Relaxed structures from a DFT study of gaseous Hdmap; name: 1-dimethylamino-2-propanol

They can include metastable forms and fragments. An ion may have rearranged or come apart. Learned potentials proposed many of the starting structures.

The cation of the molecule with SMILES C[C@H](O)CN(C)C (5 C, 13 H, 1 N and 1 O atoms, charge +1, doublet), relaxed in ωB97X-D3(BJ):
20
pbc="F F F"
C 2.429 0.58 -0.72
C 1.153 0.418 0.091
O 1.188 -0.682 0.987
C -0.046 0.127 -0.841
N -1.222 -0.178 -0.055
C -1.872 0.857 0.712
C -1.612 -1.555 0.125
H 2.348 1.423 -1.422
H 3.274 0.792 -0.047
H 2.654 -0.338 -1.284
H 0.942 1.351 0.648
H 2.015 -0.672 1.485
H -0.258 1.011 -1.462
H 0.18 -0.738 -1.478
H -2.964 0.746 0.623
H -1.553 1.849 0.369
H -1.6 0.721 1.776
H -0.773 -2.069 0.63
H -1.755 -2.022 -0.863
H -2.527 -1.622 0.725

The neutral form of the molecule with SMILES [CH2]C(C)O (3 C, 7 H and 1 O atoms, doublet), relaxed in ωB97X-D3(BJ):
11
pbc="F F F"
C -0.88 1.05 0.202
C -0.166 -0.251 0.318
C 1.221 -0.213 -0.321
O -0.88 -1.297 -0.345
H -1.361 1.306 -0.736
H -0.778 1.811 0.966
H -0.048 -0.504 1.382
H 1.848 0.535 0.168
H 1.696 -1.192 -0.229
H 1.134 0.037 -1.381
H -1.787 -1.282 -0.024

The anion of the molecule with SMILES [CH2]C(C)O (3 C, 7 H and 1 O atoms, charge -1, singlet), relaxed in ωB97X-D3(BJ):
11
pbc="F F F"
C -1.148 0.787 -0.155
C -0.11 -0.089 0.461
C 1.173 -0.201 -0.364
O -0.628 -1.467 0.629
H -0.803 1.322 -1.046
H -1.631 1.475 0.547
H 0.166 0.211 1.488
H 1.736 0.738 -0.331
H 1.813 -1.013 0.001
H 0.911 -0.414 -1.406
H -1.478 -1.348 0.177

The neutral form of the molecule with SMILES C[CH]CN(C)C (5 C, 12 H and 1 N atoms, doublet), relaxed in ωB97X-D3(BJ):
18
pbc="F F F"
C 2.283 0.392 0.544
C 1.364 0.87 -0.528
C 0.193 0.044 -0.96
N -0.608 -0.446 0.162
C -1.251 0.647 0.873
C -1.581 -1.431 -0.273
H 2.896 -0.465 0.196
H 2.979 1.18 0.87
H 1.722 0.025 1.42
H 1.667 1.706 -1.166
H 0.555 -0.85 -1.51
H -0.431 0.618 -1.682
H -1.982 1.195 0.238
H -1.785 0.257 1.754
H -0.494 1.368 1.218
H -1.071 -2.278 -0.757
H -2.136 -1.818 0.596
H -2.321 -1.016 -0.994

The cation of the molecule with SMILES C[CH]CN(C)C (5 C, 12 H and 1 N atoms, charge +1, singlet), relaxed in ωB97X-D3(BJ):
18
pbc="F F F"
C 2.533 -0.163 -0.065
C 1.351 0.592 0.573
C 0.177 0.587 -0.336
N -0.964 0.029 -0.154
C -2.031 0.124 -1.167
C -1.349 -0.733 1.047
H 2.306 -1.232 -0.189
H 3.413 -0.073 0.587
H 2.798 0.255 -1.048
H 1.114 0.196 1.568
H 0.292 1.105 -1.297
H 1.625 1.654 0.702
H -1.698 0.746 -2.006
H -2.274 -0.887 -1.521
H -2.92 0.57 -0.7
H -0.481 -0.943 1.677
H -2.091 -0.149 1.609
H -1.803 -1.677 0.72

The anion of the molecule with SMILES C[CH]CN(C)C (5 C, 12 H and 1 N atoms, charge -1, singlet), relaxed in ωB97X-D3(BJ):
18
pbc="F F F"
C 2.427 0.36 0.443
C 1.277 1.064 -0.258
C 0.254 0.097 -0.768
N -0.713 -0.411 0.256
C -1.464 0.665 0.862
C -1.59 -1.413 -0.293
H 2.877 -0.504 -0.135
H 3.261 1.054 0.666
H 2.125 -0.079 1.415
H 1.647 1.677 -1.104
H 0.692 -0.855 -1.19
H -0.336 0.561 -1.599
H -2.198 1.123 0.151
H -2.025 0.301 1.744
H -0.74 1.445 1.148
H -0.997 -2.238 -0.725
H -2.246 -1.832 0.492
H -2.251 -1.015 -1.105

The neutral form of the molecule with SMILES C[C](O)CN(C)C (5 C, 12 H, 1 N and 1 O atoms, doublet), relaxed in ωB97X-D3(BJ):
19
pbc="F F F"
C 2.604 -0.991 -0.194
C 1.413 -0.1 -0.272
O 1.696 1.233 -0.422
C 0.159 -0.378 0.505
N -0.894 0.55 0.091
C -1.96 0.657 1.075
C -1.42 0.211 -1.226
H 2.303 -2.048 -0.263
H 3.159 -0.859 0.758
H 3.307 -0.773 -1.013
H 0.839 1.685 -0.304
H -0.14 -1.441 0.391
H 0.337 -0.211 1.589
H -2.5 -0.302 1.224
H -1.546 0.975 2.045
H -2.691 1.413 0.75
H -0.593 0.144 -1.948
H -1.958 -0.76 -1.223
H -2.117 0.994 -1.562

The cation of the molecule with SMILES C[C](O)CN(C)C (5 C, 12 H, 1 N and 1 O atoms, charge +1, singlet), relaxed in ωB97X-D3(BJ):
19
pbc="F F F"
C 2.828 -0.049 -0.544
C 1.417 0.444 -0.509
O 1.074 1.586 -0.731
C 0.312 -0.571 -0.174
N -0.95 0.198 0.033
C -1.143 0.577 1.467
C -2.157 -0.465 -0.542
H 2.895 -1.032 -1.034
H 3.183 -0.173 0.493
H 3.469 0.681 -1.055
H -0.756 1.082 -0.473
H 0.189 -1.258 -1.025
H 0.546 -1.168 0.718
H -1.324 -0.334 2.053
H -0.241 1.092 1.821
H -2.006 1.251 1.541
H -1.999 -0.625 -1.617
H -2.313 -1.425 -0.033
H -3.025 0.188 -0.387

The anion of the molecule with SMILES C[C](O)CN(C)C (5 C, 12 H, 1 N and 1 O atoms, charge -1, singlet), relaxed in ωB97X-D3(BJ):
19
pbc="F F F"
C 2.663 0.145 -0.209
C 1.352 -0.611 -0.143
O 1.526 -1.546 1.002
C 0.258 0.348 0.256
N -1.113 -0.207 0.178
C -2.081 0.675 0.784
C -1.481 -0.524 -1.186
H 3.509 -0.522 -0.455
H 2.627 0.929 -0.987
H 2.932 0.651 0.763
H 0.862 -2.221 0.848
H 0.315 1.262 -0.387
H 0.385 0.685 1.318
H -3.086 0.215 0.766
H -1.808 0.872 1.833
H -2.154 1.663 0.263
H -2.429 -1.093 -1.209
H -1.614 0.394 -1.812
H -0.661 -1.115 -1.623
